Relaxed structures: Pm-3m LaAlO3(100) on P63mc MgTe(11-20)

4 cells of LaAlO3(100) on 1 of MgTe(11-20), with [001] along [0001]; the film is strained by +4.5% and −1.5% in the plane and −0.7% along its normal. The learned potential PET-MAD placed the film on the substrate, for up to three pairs of terminations. DFT then relaxed up to 6 Å on each side of the interface, with the rest of the substrate held and the rest of the film rigid, and the same atoms of each slab alone.

The interface (20 Al, 20 La, 16 Mg, 60 O and 16 Te atoms), relaxed in r2SCAN+rVV10:
132
Lattice="7.4361 0 0 0 7.8884 0 0 0 50.4" pbc="T T F"
Te 4.574 1.471 7.006
Te 0.86 6.427 7.009
Mg 7.114 0.871 7.727
Mg 3.399 7.025 7.729
Mg 3.771 2.609 9.392
Mg 0.056 5.284 9.389
Te 0.951 2.617 9.463
Te 4.671 5.275 9.46
Mg 0.02 1.315 11.739
Te 4.665 1.315 11.739
Te 0.947 6.574 11.739
Mg 3.738 6.574 11.739
Te 0.947 2.63 14.016
Mg 3.738 2.63 14.016
Mg 0.02 5.259 14.016
Te 4.665 5.259 14.016
Mg 0.02 1.315 16.293
Te 4.665 1.315 16.293
Te 0.947 6.574 16.293
Mg 3.738 6.574 16.293
Mg 3.73 2.641 18.542
Te 0.933 2.63 18.576
Te 4.632 5.279 18.596
Mg 7.425 5.254 18.552
Te 4.642 1.337 20.846
Te 0.911 6.565 20.804
Mg 0.014 1.317 20.865
Mg 3.697 6.597 20.898
Mg 3.386 3.08 22.565
Mg 7.42 5.258 23.095
Te 0.825 2.475 23.232
Te 4.598 5.398 23.218
O 0.673 5.923 24.708
La 0.783 7.858 25.872
O 2.796 2.924 26.411
O 6.242 2.917 26.425
La 0.805 4.254 26.364
O 2.876 7 26.44
O 6.102 7.042 26.452
La 4.511 1.021 26.642
La 4.512 4.954 26.651
O 6.516 4.905 28.249
O 0.784 7.071 28.159
Al 2.656 2.868 28.349
Al 6.364 2.87 28.347
O 2.497 4.896 28.256
Al 2.641 6.868 28.324
Al 6.364 6.874 28.329
O 2.875 0.957 28.438
O 0.793 2.768 28.357
O 4.508 3.104 28.396
O 6.138 0.961 28.454
O 4.502 6.647 28.477
La 0.787 0.932 30.163
O 2.641 2.951 30.223
O 6.374 2.961 30.222
La 0.786 4.869 30.209
O 2.558 6.839 30.202
O 6.448 6.836 30.204
La 4.504 0.937 30.295
La 4.506 4.865 30.257
O 2.649 0.941 32.097
O 6.367 0.941 32.097
O 0.787 2.913 32.096
Al 2.646 2.913 32.096
O 4.505 2.913 32.096
Al 6.364 2.913 32.096
O 2.649 4.886 32.097
O 6.367 4.886 32.097
O 0.787 6.857 32.096
Al 2.646 6.857 32.096
O 4.505 6.857 32.096
Al 6.364 6.857 32.096
La 0.788 0.941 33.971
La 4.506 0.941 33.971
O 2.645 2.913 33.971
O 6.363 2.913 33.971
La 0.788 4.886 33.971
La 4.506 4.886 33.971
O 2.645 6.857 33.971
O 6.363 6.857 33.971
O 2.649 0.941 35.845
O 6.367 0.941 35.845
O 0.787 2.913 35.845
Al 2.646 2.913 35.845
O 4.505 2.913 35.845
Al 6.364 2.913 35.845
O 2.649 4.886 35.845
O 6.367 4.886 35.845
O 0.787 6.857 35.845
Al 2.646 6.857 35.845
O 4.505 6.857 35.845
Al 6.364 6.857 35.845
La 0.788 0.941 37.719
La 4.506 0.941 37.719
O 2.645 2.913 37.719
O 6.363 2.913 37.719
La 0.788 4.886 37.719
La 4.506 4.886 37.719
O 2.645 6.857 37.719
O 6.363 6.857 37.719
O 0.786 6.857 39.41
O 6.336 0.967 39.539
O 2.674 4.857 39.537
O 2.666 0.955 39.625
O 0.787 2.911 39.635
Al 2.652 2.937 39.571
O 4.505 2.913 39.594
Al 6.358 2.887 39.571
O 6.35 4.87 39.625
Al 2.62 6.815 39.574
Al 6.389 6.896 39.574
O 4.504 6.856 39.72
O 2.368 6.731 41.405
O 6.641 6.98 41.404
La 0.85 0.998 41.486
La 4.444 1.014 41.484
O 2.696 2.943 41.503
O 6.311 2.879 41.5
La 0.726 4.827 41.482
La 4.568 4.807 41.488
O 4.505 6.858 43.011
Al 2.797 6.784 43.13
Al 6.212 6.927 43.131
O 6.595 5.198 43.248
O 2.405 0.619 43.256
O 6.455 0.823 43.344
Al 6.392 2.676 43.312
Al 2.617 3.15 43.314
O 2.555 5.002 43.346
O 0.786 2.913 43.372
O 4.504 2.913 43.43

The strained slab of Pm-3m LaAlO3(100) alone (20 Al, 20 La and 60 O atoms), relaxed in r2SCAN+rVV10:
100
Lattice="7.4361 0 0 0 7.8884 0 0 0 32" pbc="T T F"
O 0.777 7.741 6.7
La 0.779 5.887 7.713
La 0.779 1.504 8.185
O 2.756 2.896 8.225
O 6.237 2.895 8.225
O 2.948 6.684 8.298
O 6.046 6.683 8.298
La 4.497 0.836 8.522
La 4.497 4.764 8.5
O 0.779 6.687 9.973
O 2.528 0.917 10.096
O 6.465 0.917 10.096
O 4.496 2.737 10.205
Al 2.63 2.938 10.18
Al 6.363 2.937 10.181
O 0.778 3.008 10.23
Al 2.643 6.824 10.174
Al 6.35 6.824 10.174
O 2.837 4.853 10.292
O 6.157 4.853 10.292
O 4.497 7.036 10.369
La 0.779 0.938 12.048
La 0.779 4.879 12.006
O 2.53 6.863 12.046
O 6.463 6.863 12.045
La 4.497 0.956 12.103
O 2.649 2.855 12.063
O 6.344 2.855 12.064
La 4.497 4.868 12.134
O 2.641 0.926 13.937
O 6.359 0.926 13.937
O 0.778 2.898 13.937
Al 2.638 2.898 13.937
O 4.496 2.898 13.937
Al 6.356 2.898 13.937
O 2.641 4.871 13.937
O 6.359 4.871 13.937
O 0.778 6.842 13.937
Al 2.638 6.843 13.937
O 4.496 6.842 13.937
Al 6.356 6.843 13.937
La 0.779 0.927 15.811
La 4.497 0.927 15.811
O 2.637 2.898 15.811
O 6.355 2.898 15.811
La 0.779 4.871 15.811
La 4.497 4.871 15.811
O 2.637 6.843 15.811
O 6.355 6.843 15.811
O 2.641 0.926 17.686
O 6.359 0.926 17.686
O 0.778 2.898 17.686
Al 2.638 2.898 17.686
O 4.496 2.898 17.686
Al 6.356 2.898 17.686
O 2.641 4.871 17.686
O 6.359 4.871 17.686
O 0.778 6.842 17.686
Al 2.638 6.843 17.686
O 4.496 6.842 17.686
Al 6.356 6.843 17.686
La 0.779 0.927 19.56
La 4.497 0.927 19.56
O 2.637 2.898 19.56
O 6.355 2.898 19.56
La 0.779 4.871 19.56
La 4.497 4.871 19.56
O 2.637 6.843 19.56
O 6.355 6.843 19.56
O 0.777 6.842 21.25
O 6.328 0.952 21.38
Al 2.643 2.922 21.412
O 4.496 2.899 21.434
Al 6.35 2.872 21.411
O 2.665 4.842 21.378
Al 2.612 6.8 21.415
Al 6.381 6.881 21.415
O 2.657 0.94 21.465
O 0.778 2.896 21.476
O 6.341 4.856 21.466
O 4.495 6.841 21.561
O 2.36 6.716 23.246
O 6.632 6.966 23.245
La 0.842 0.983 23.327
La 4.436 0.999 23.325
O 2.687 2.928 23.344
O 6.302 2.864 23.341
La 0.717 4.812 23.323
La 4.559 4.793 23.328
O 4.496 6.843 24.852
Al 2.788 6.77 24.971
Al 6.204 6.912 24.972
O 2.397 0.604 25.096
O 6.586 5.183 25.089
O 6.447 0.809 25.184
Al 6.383 2.662 25.153
O 0.778 2.898 25.213
Al 2.608 3.135 25.155
O 2.547 4.987 25.187
O 4.496 2.898 25.27

The interface (20 Al, 20 La, 16 Mg, 60 O and 16 Te atoms), relaxed in r2SCAN+rVV10:
132
Lattice="7.4361 0 0 0 7.8884 0 0 0 50.4" pbc="T T F"
Te 4.574 1.471 6.944
Te 0.86 6.427 6.947
Mg 7.114 0.871 7.665
Mg 3.399 7.025 7.667
Mg 3.771 2.609 9.33
Mg 0.056 5.284 9.328
Te 0.951 2.617 9.401
Te 4.671 5.275 9.398
Mg 0.02 1.315 11.677
Te 4.665 1.315 11.677
Te 0.947 6.574 11.677
Mg 3.738 6.574 11.677
Te 0.947 2.63 13.954
Mg 3.738 2.63 13.954
Mg 0.02 5.259 13.954
Te 4.665 5.259 13.954
Mg 0.02 1.315 16.232
Te 4.665 1.315 16.232
Te 0.947 6.574 16.232
Mg 3.738 6.574 16.232
Te 0.974 2.589 18.479
Mg 3.771 2.684 18.497
Te 4.71 5.316 18.497
Mg 0.092 5.249 18.595
Mg 7.418 0.954 20.511
Mg 3.631 6.792 20.609
Te 4.701 1.452 20.831
Te 0.96 6.344 21.008
Te 0.989 2.459 22.584
Te 4.896 5.491 22.727
Mg 3.582 3.114 22.826
Mg 7.343 4.646 23.799
O 3.522 2.585 24.844
O 6.426 3.367 25.035
Al 1.734 2.279 25.094
O 7.11 6.289 25.072
Al 5.239 6.641 25.128
O 1.531 4.535 25.217
Al 5.172 2.247 25.338
Al 1.546 6.457 25.315
O 1.509 0.461 25.409
O 5.373 0.517 25.397
O 3.392 6.471 25.463
O 1.557 2.479 26.946
La 7.122 4.41 27.024
La 3.301 4.471 26.981
O 5.35 6.201 27.008
La 3.36 0.391 27.14
La 7.147 0.36 27.128
O 5.072 2.516 27.095
O 1.403 6.372 27.146
O 5.213 0.424 28.91
Al 1.515 2.434 28.94
Al 5.203 2.45 28.945
O 7.089 2.386 28.87
O 1.513 4.385 28.947
O 3.372 6.349 28.881
Al 5.24 6.314 28.948
O 1.532 0.458 28.954
O 3.346 2.417 28.994
O 5.241 4.391 29.015
Al 1.498 6.342 28.982
O 7.083 6.404 29.015
La 3.363 0.442 30.823
La 7.081 0.442 30.823
O 1.502 2.414 30.823
O 5.22 2.414 30.823
La 3.363 4.387 30.823
La 7.081 4.387 30.823
O 1.502 6.358 30.823
O 5.22 6.358 30.823
O 1.506 0.442 32.698
O 5.224 0.442 32.698
Al 1.503 2.414 32.697
O 3.361 2.414 32.697
Al 5.221 2.414 32.697
O 7.08 2.414 32.697
O 1.506 4.386 32.698
O 5.224 4.386 32.698
Al 1.503 6.359 32.697
O 3.361 6.358 32.697
Al 5.221 6.359 32.697
O 7.08 6.358 32.697
La 3.363 0.442 34.572
La 7.081 0.442 34.572
O 1.502 2.414 34.572
O 5.22 2.414 34.572
La 3.363 4.387 34.572
La 7.081 4.387 34.572
O 1.502 6.358 34.572
O 5.22 6.358 34.572
O 1.506 0.442 36.446
O 5.224 0.442 36.446
Al 1.503 2.414 36.446
O 3.361 2.414 36.446
Al 5.221 2.414 36.446
O 7.08 2.414 36.446
O 1.506 4.386 36.446
O 5.224 4.386 36.446
Al 1.503 6.359 36.446
O 3.361 6.358 36.446
Al 5.221 6.359 36.446
O 7.08 6.358 36.446
La 3.359 0.392 38.291
La 7.079 0.42 38.328
O 1.348 2.41 38.316
O 5.375 2.417 38.316
La 3.361 4.443 38.291
La 7.079 4.417 38.33
O 1.532 6.359 38.321
O 5.19 6.354 38.32
O 3.362 2.406 39.871
O 7.078 6.352 40.125
O 1.514 0.446 40.201
O 5.21 0.448 40.189
Al 1.533 2.413 40.156
Al 5.191 2.414 40.156
O 1.522 4.38 40.192
O 5.202 4.381 40.201
O 3.36 6.359 40.198
Al 1.465 6.357 40.267
Al 5.256 6.36 40.266
O 7.08 2.415 40.43
La 3.366 0.483 41.885
La 3.363 4.351 41.886
O 1.871 2.424 42.003
O 4.847 2.41 42
La 7.077 0.664 42.182
La 7.091 4.145 42.186
O 1.544 6.35 42.162
O 5.166 6.381 42.16
O 7.08 2.403 43.463

The strained slab of Pm-3m LaAlO3(100) alone (20 Al, 20 La and 60 O atoms), relaxed in r2SCAN+rVV10:
100
Lattice="7.4361 0 0 0 7.8884 0 0 0 32" pbc="T T F"
O 3.458 2.5 6.845
O 6.989 2.505 6.845
O 3.458 6.222 6.845
O 6.989 6.216 6.844
O 1.504 0.416 6.987
Al 5.224 2.154 7.034
Al 1.506 2.42 6.955
Al 1.506 6.302 6.956
Al 5.224 6.568 7.034
O 1.507 4.361 7.061
O 5.227 0.416 7.208
La 3.315 4.361 8.724
La 7.131 4.362 8.719
La 3.27 0.417 8.765
La 7.178 0.418 8.768
O 1.506 2.335 8.779
O 5.223 2.665 8.753
O 5.223 6.056 8.754
O 1.506 6.385 8.779
O 5.211 0.416 10.535
O 3.362 2.387 10.63
Al 5.224 2.429 10.641
O 7.085 2.36 10.63
O 1.494 4.361 10.61
O 3.362 6.333 10.63
Al 5.224 6.292 10.642
O 7.085 6.36 10.629
O 1.518 0.416 10.681
Al 1.506 2.391 10.661
Al 1.506 6.331 10.661
O 5.237 4.361 10.772
La 3.366 0.417 12.513
La 7.084 0.417 12.513
O 1.505 2.389 12.513
O 5.223 2.389 12.513
La 3.366 4.361 12.513
La 7.084 4.361 12.513
O 1.505 6.333 12.513
O 5.223 6.333 12.513
O 1.509 0.417 14.388
O 5.227 0.417 14.388
Al 1.506 2.389 14.387
O 3.365 2.388 14.387
Al 5.224 2.389 14.387
O 7.083 2.388 14.387
O 1.509 4.361 14.388
O 5.227 4.361 14.388
Al 1.506 6.333 14.387
O 3.365 6.332 14.387
Al 5.224 6.333 14.387
O 7.083 6.332 14.387
La 3.366 0.417 16.262
La 7.084 0.417 16.262
O 1.505 2.389 16.262
O 5.223 2.389 16.262
La 3.366 4.361 16.262
La 7.084 4.361 16.262
O 1.505 6.333 16.262
O 5.223 6.333 16.262
O 1.509 0.417 18.136
O 5.227 0.417 18.136
Al 1.506 2.389 18.136
O 3.365 2.388 18.136
Al 5.224 2.389 18.136
O 7.083 2.388 18.136
O 1.509 4.361 18.136
O 5.227 4.361 18.136
Al 1.506 6.333 18.136
O 3.365 6.332 18.136
Al 5.224 6.333 18.136
O 7.083 6.332 18.136
La 3.363 0.367 19.981
La 7.082 0.395 20.018
O 1.351 2.384 20.006
O 5.378 2.392 20.006
La 3.364 4.418 19.981
La 7.082 4.392 20.02
O 1.535 6.333 20.011
O 5.193 6.329 20.01
O 3.365 2.381 21.561
Al 1.536 2.388 21.846
Al 5.195 2.388 21.846
O 7.081 6.326 21.815
O 1.517 0.421 21.891
O 5.213 0.422 21.879
O 1.526 4.355 21.882
O 5.205 4.356 21.891
O 3.363 6.334 21.888
Al 1.468 6.332 21.957
Al 5.259 6.334 21.956
O 7.084 2.39 22.12
La 3.369 0.458 23.575
La 3.367 4.326 23.576
O 1.874 2.399 23.693
O 4.85 2.384 23.691
La 7.08 0.638 23.872
La 7.094 4.119 23.876
O 1.547 6.325 23.852
O 5.169 6.356 23.85
O 7.083 2.378 25.153

The interface (20 Al, 20 La, 16 Mg, 60 O and 16 Te atoms), relaxed in r2SCAN+rVV10:
132
Lattice="7.4361 0 0 0 7.8884 0 0 0 50.4" pbc="T T F"
Te 4.574 1.471 7.098
Te 0.86 6.427 7.101
Mg 7.114 0.871 7.818
Mg 3.399 7.025 7.82
Mg 3.771 2.609 9.483
Mg 0.056 5.284 9.481
Te 0.951 2.617 9.554
Te 4.671 5.275 9.551
Mg 0.02 1.315 11.83
Te 4.665 1.315 11.83
Te 0.947 6.574 11.83
Mg 3.738 6.574 11.83
Te 0.947 2.63 14.108
Mg 3.738 2.63 14.108
Mg 0.02 5.259 14.108
Te 4.665 5.259 14.108
Mg 0.02 1.315 16.385
Te 4.665 1.315 16.385
Te 0.947 6.574 16.385
Mg 3.738 6.574 16.385
Te 4.652 5.04 18.538
Mg 0.012 5.213 18.534
Mg 3.67 2.397 18.82
Te 0.828 2.557 18.822
Mg 3.589 6.362 20.722
Te 0.792 6.59 20.884
Te 4.479 1.031 21.099
Mg 7.269 1.265 21.259
Mg 6.722 4.435 21.683
Te 4.171 4.504 22.678
Te 0.637 2.911 23.363
Mg 3.321 2.021 24.134
O 3.738 0.148 24.485
O 0.16 7.861 24.495
La 1.935 6.393 24.633
La 5.71 6.615 24.626
O 3.677 2.314 26.147
O 2.001 4.411 26.158
O 0.023 5.986 26.228
Al 3.808 0.416 26.344
Al 0.139 0.509 26.287
O 5.671 4.16 26.33
O 3.923 6.127 26.347
O 5.694 0.325 26.401
Al 0.105 4.139 26.446
O 1.96 0.133 26.458
Al 3.839 4.183 26.451
O 0.206 2.298 26.596
O 0.09 0.165 28.204
O 3.852 0.401 28.203
La 5.692 2.243 28.169
O 3.77 4.107 28.241
La 1.943 6.222 28.208
La 5.725 6.221 28.207
La 1.974 2.237 28.254
O 0.183 4.304 28.259
O 3.705 6.199 30.038
O 5.69 0.125 30.104
Al 0.108 0.266 30.097
Al 3.842 0.296 30.1
O 1.975 0.417 30.079
O 7.421 2.238 30.052
O 1.976 4.067 30.145
Al 0.121 4.231 30.113
Al 3.833 4.206 30.111
O 5.692 4.365 30.072
O 0.245 6.197 30.145
O 3.968 2.244 30.158
O 0.117 0.278 31.977
O 3.835 0.278 31.977
La 1.978 2.25 31.977
La 5.696 2.25 31.977
O 0.117 4.222 31.977
O 3.835 4.222 31.977
La 1.978 6.194 31.977
La 5.696 6.194 31.977
Al 0.118 0.278 33.851
O 1.977 0.277 33.851
Al 3.836 0.278 33.851
O 5.695 0.277 33.851
O 0.121 2.25 33.851
O 3.839 2.25 33.851
Al 0.118 4.222 33.851
O 1.977 4.221 33.851
Al 3.836 4.222 33.851
O 5.695 4.221 33.851
O 0.121 6.194 33.851
O 3.839 6.194 33.851
O 0.117 0.278 35.725
O 3.835 0.278 35.725
La 1.978 2.25 35.725
La 5.696 2.25 35.725
O 0.117 4.222 35.725
O 3.835 4.222 35.725
La 1.978 6.194 35.725
La 5.696 6.194 35.725
Al 0.118 0.278 37.599
O 1.977 0.277 37.599
Al 3.836 0.278 37.599
O 5.695 0.277 37.599
O 0.121 2.25 37.599
O 3.839 2.25 37.599
Al 0.118 4.222 37.599
O 1.977 4.221 37.599
Al 3.836 4.222 37.599
O 5.695 4.221 37.599
O 0.121 6.194 37.599
O 3.839 6.194 37.599
O 0.117 0.298 39.451
O 3.834 0.3 39.451
La 1.98 2.303 39.484
La 5.695 2.302 39.486
O 0.118 4.186 39.484
O 3.835 4.183 39.484
La 1.976 6.165 39.471
La 5.696 6.168 39.473
O 0.119 6.253 41.156
O 3.835 6.25 41.153
Al 0.119 0.193 41.252
Al 3.836 0.191 41.251
O 1.975 4.176 41.273
O 5.694 4.178 41.272
O 0.118 2.072 41.387
O 3.839 2.072 41.384
Al 0.117 4.484 41.423
Al 3.834 4.481 41.422
O 1.979 0.325 41.659
O 5.695 0.321 41.653
La 1.977 2.593 42.991
La 5.695 2.595 42.993
O 0.117 3.92 43.196
O 3.835 3.921 43.198

The strained slab of Pm-3m LaAlO3(100) alone (20 Al, 20 La and 60 O atoms), relaxed in r2SCAN+rVV10:
100
Lattice="7.4361 0 0 0 7.8884 0 0 0 32" pbc="T T F"
O 0.099 0.006 6.63
O 3.817 0.006 6.63
La 1.958 6.565 6.869
La 5.676 6.565 6.869
O 1.958 4.357 8.192
O 5.676 4.357 8.192
Al 0.099 0.597 8.405
Al 3.817 0.597 8.405
O 0.099 6.092 8.478
O 3.817 6.092 8.478
O 1.958 0.297 8.557
O 5.676 0.297 8.557
Al 0.099 4.211 8.596
Al 3.817 4.211 8.596
O 0.099 2.378 8.659
O 3.817 2.378 8.659
O 0.099 0.314 10.347
O 3.817 0.314 10.347
La 1.958 2.282 10.368
La 5.676 2.282 10.368
O 0.099 4.298 10.395
O 3.817 4.298 10.395
La 1.958 6.316 10.379
La 5.676 6.316 10.379
Al 0.099 0.345 12.245
O 1.958 0.342 12.229
Al 3.817 0.345 12.245
O 5.676 0.342 12.229
O 0.099 2.304 12.257
O 3.817 2.304 12.257
Al 0.099 4.286 12.255
O 1.958 4.284 12.252
Al 3.817 4.286 12.255
O 5.676 4.284 12.252
O 0.099 6.267 12.258
O 3.817 6.267 12.258
O 0.098 0.342 14.12
O 3.816 0.342 14.12
La 1.958 2.314 14.12
La 5.676 2.314 14.12
O 0.098 4.286 14.12
O 3.816 4.286 14.12
La 1.958 6.259 14.12
La 5.676 6.259 14.12
Al 0.099 0.342 15.994
O 1.957 0.341 15.994
Al 3.817 0.342 15.994
O 5.676 0.341 15.994
O 0.102 2.314 15.995
O 3.82 2.314 15.995
Al 0.099 4.286 15.994
O 1.957 4.286 15.994
Al 3.817 4.286 15.994
O 5.676 4.286 15.994
O 0.102 6.258 15.995
O 3.82 6.258 15.995
O 0.098 0.342 17.869
O 3.816 0.342 17.869
La 1.958 2.314 17.869
La 5.676 2.314 17.869
O 0.098 4.286 17.869
O 3.816 4.286 17.869
La 1.958 6.259 17.869
La 5.676 6.259 17.869
Al 0.099 0.342 19.743
O 1.957 0.341 19.743
Al 3.817 0.342 19.743
O 5.676 0.341 19.743
O 0.102 2.314 19.743
O 3.82 2.314 19.743
Al 0.099 4.286 19.743
O 1.957 4.286 19.743
Al 3.817 4.286 19.743
O 5.676 4.286 19.743
O 0.102 6.258 19.743
O 3.82 6.258 19.743
O 0.098 0.362 21.595
O 3.814 0.365 21.595
La 1.96 2.368 21.628
La 5.676 2.367 21.63
O 0.098 4.25 21.628
O 3.815 4.247 21.628
La 1.957 6.229 21.614
La 5.676 6.233 21.617
O 0.099 6.317 23.3
O 3.816 6.315 23.296
Al 0.1 0.257 23.395
Al 3.817 0.255 23.395
O 1.955 4.24 23.416
O 5.675 4.243 23.416
O 0.099 2.136 23.531
O 3.82 2.136 23.528
Al 0.097 4.548 23.567
Al 3.814 4.545 23.566
O 1.959 0.389 23.803
O 5.675 0.385 23.796
La 1.958 2.657 25.135
La 5.676 2.659 25.136
O 0.097 3.984 25.34
O 3.815 3.985 25.341
